Relaxed surfaces of TiCsWO8As (P3)

Miller indices refer to the conventional cell with roughly a = 5.3 Å, c = 8.9 Å. A slab's termination, or an adsorbate's site, needn't be the most stable one. Unless it was free, the lattice is the bulk crystal's, which may come from another functional.

A (0001) slab (4 As, 4 Cs, 32 O, 4 Ti and 4 W atoms), relaxed in r2SCAN with the first 24 atoms held:
48
Lattice="5.2683 0 0 0 9.125 0 0 0 34.2558" pbc="T T F"
O 4.706 1.439 13.665
O 1.669 3.356 13.665
O 4.162 4.33 13.665
O 2.071 6.002 13.665
O 4.303 7.918 13.665
O 1.528 8.893 13.665
W 0 3.042 14.221
W 2.634 7.604 14.221
O 0 3.042 15.959
O 2.634 7.604 15.959
Cs 0 0 17.128
Cs 2.634 4.563 17.128
O 2.634 1.521 18.076
O 0 6.083 18.076
As 2.634 1.521 19.711
As 0 6.083 19.711
O 3.694 0.332 20.328
O 1.075 1.197 20.328
O 3.133 3.033 20.328
O 1.06 4.895 20.328
O 3.709 5.76 20.328
O 0.499 7.596 20.328
Ti 0 0 21.317
Ti 2.634 4.563 21.317
Cs 0.004 0.009 8.423
O 2.641 1.383 9.132
O 5.254 6.228 9.121
As 0.002 6.094 10.738
As 2.631 1.51 10.763
O 3.692 0.327 11.404
O 1.066 1.202 11.375
O 3.134 3.016 11.373
O 1.052 4.907 11.38
O 3.729 5.763 11.409
O 0.503 7.596 11.418
Ti 2.633 4.567 12.322
Ti 0.002 9.119 12.373
O 4.684 1.443 22.625
O 4.173 4.318 22.624
O 2.087 5.997 22.632
O 4.288 7.914 22.592
O 1.518 8.904 22.628
O 1.681 3.351 22.657
W 0.002 3.025 23.174
W 2.631 7.62 23.175
O 5.248 3.123 24.925
O 2.663 7.526 24.913
Cs 2.628 4.585 25.478

A (0001) slab (2 As, 2 Cs, 16 O, 2 Ti and 2 W atoms), relaxed in r2SCAN with the first 11 atoms held:
24
Lattice="5.2683 0 0 -2.6342 4.5625 0 0 0 33.0864" pbc="T T F"
O -0.563 1.439 13.665
O 1.669 3.356 13.665
O -1.107 4.33 13.665
W 0 3.042 14.221
O 0 3.042 15.959
Cs 0 0 17.128
O 2.634 1.521 18.076
As 2.634 1.521 19.711
O 3.694 0.332 20.328
O 1.075 1.197 20.328
O 3.133 3.033 20.328
Cs 0 0 8.705
O 2.634 1.521 9.134
As 2.634 1.521 10.805
O 3.696 0.309 11.341
O 1.054 1.207 11.341
O 3.153 3.046 11.341
Ti 0 0 12.467
Ti 0 0 21.395
O -0.567 1.442 22.589
O 1.669 3.351 22.589
O -1.102 4.332 22.589
W 0 3.042 23.186
O 0 3.042 24.896

A (01-12) slab (4 As, 4 Cs, 32 O, 4 Ti and 4 W atoms), relaxed in r2SCAN with the first 20 atoms held:
48
Lattice="5.2683 0 0 0 12.7731 0 0 0 28.7176" pbc="T T F"
O 4.162 4.327 12.119
W 0 5.636 12.624
O 3.709 1.714 12.744
Cs 0 9.843 12.676
O 1.669 5.023 12.801
Ti 2.634 3.261 12.875
As 0 1.05 12.959
O 1.06 2.331 13.349
O 4.706 6.392 14.142
O 0 12.68 14.127
O 2.634 10.112 14.575
O 3.133 3.662 14.652
O 1.528 7.586 15.312
W 2.634 8.895 15.817
Cs 2.634 0.33 15.868
O 1.075 4.973 15.937
O 4.303 8.282 15.994
Ti 0 6.52 16.068
As 2.634 4.31 16.151
O 3.694 5.591 16.542
O 2.584 3.842 8.309
O 2.934 9.576 8.38
O 1.398 1.226 8.786
O 4.217 1.786 9.433
W 2.572 2.47 9.359
Cs 2.675 6.872 9.378
O 1.115 11.39 9.464
As 2.667 10.584 9.635
O 3.746 11.971 9.612
Ti 0.068 0.079 9.691
O 2.091 3.069 10.987
O 2.685 9.926 11.155
O 0.004 6.844 11.369
O 0.483 0.392 11.467
O 2.632 3.171 17.331
O 2.122 9.708 17.379
O 0.246 0.076 17.843
O 0.481 6.986 17.8
Cs 5.246 3.314 19.095
O 3.72 8.155 19.243
Ti 2.539 9.601 19.196
O 4.06 10.769 19.246
As 5.251 7.379 19.401
W 0.086 12.038 19.382
O 1.073 8.623 19.842
O 1.644 11.192 19.818
O 5.213 6.063 20.34
O 4.97 0.483 20.545

A (01-13) slab (5 As, 5 Cs, 40 O, 5 Ti and 5 W atoms), relaxed in r2SCAN with the first 25 atoms held:
60
Lattice="5.2683 0 0 -2.6342 16.3473 0 0 0 30.4061" pbc="T T F"
Ti 2.634 3.821 12.85
O 3.709 2.278 13.024
O 2.634 10.872 13.179
As 0 1.67 13.364
O 1.06 3.002 13.496
O -0.563 7.14 13.481
Cs 2.634 14.058 13.863
O 1.528 8.539 14.395
O 3.133 4.561 14.514
W 2.634 9.922 14.634
O 0 0.776 14.732
O -0.965 9.355 14.928
Ti 0 7.642 15.345
O 1.075 6.098 15.518
O 0 14.692 15.674
As 2.634 5.49 15.858
O 3.694 6.822 15.991
O 2.071 10.96 15.976
Cs 2.634 1.531 16.358
O -1.107 12.359 16.889
O 0.499 8.381 17.009
W 0 13.742 17.129
O 2.634 4.596 17.227
O 1.669 13.175 17.422
Ti 2.634 11.462 17.839
O 2.586 3.199 8.232
O 1.407 0.85 9.36
W 2.572 2.214 9.621
O 0.285 12.865 9.794
O 4.22 1.541 9.851
Ti -2.58 16.317 10.438
O -1.55 14.806 10.583
O 1.099 15.418 10.632
O 0.033 7.137 10.719
As 0.01 14.07 10.864
O 2.114 3.223 11.058
Cs 0.047 10.359 11.058
O 4.158 4.738 11.922
O 0.511 0.68 12.089
W 0.008 6.115 12.11
O 1.658 5.528 12.473
O 0.037 13.654 12.475
O -1.545 9.93 18.081
As 0.017 9.29 18.347
O 0.236 1.831 18.379
O 1.08 10.622 18.53
O -0.516 14.875 18.488
Cs -0.008 5.043 18.619
O 3.092 12.265 19.478
O 0.02 8.394 19.731
W 0.074 1.275 20.023
O 1.416 16.343 20.09
Ti -0.1 15.181 20.265
O 1.634 0.51 20.585
O 1.08 13.774 20.619
As 2.608 13.051 20.93
O -0.308 2.669 20.974
Cs 2.651 9.255 21.147
O -1.564 14.347 21.104
O 2.561 11.985 22.152
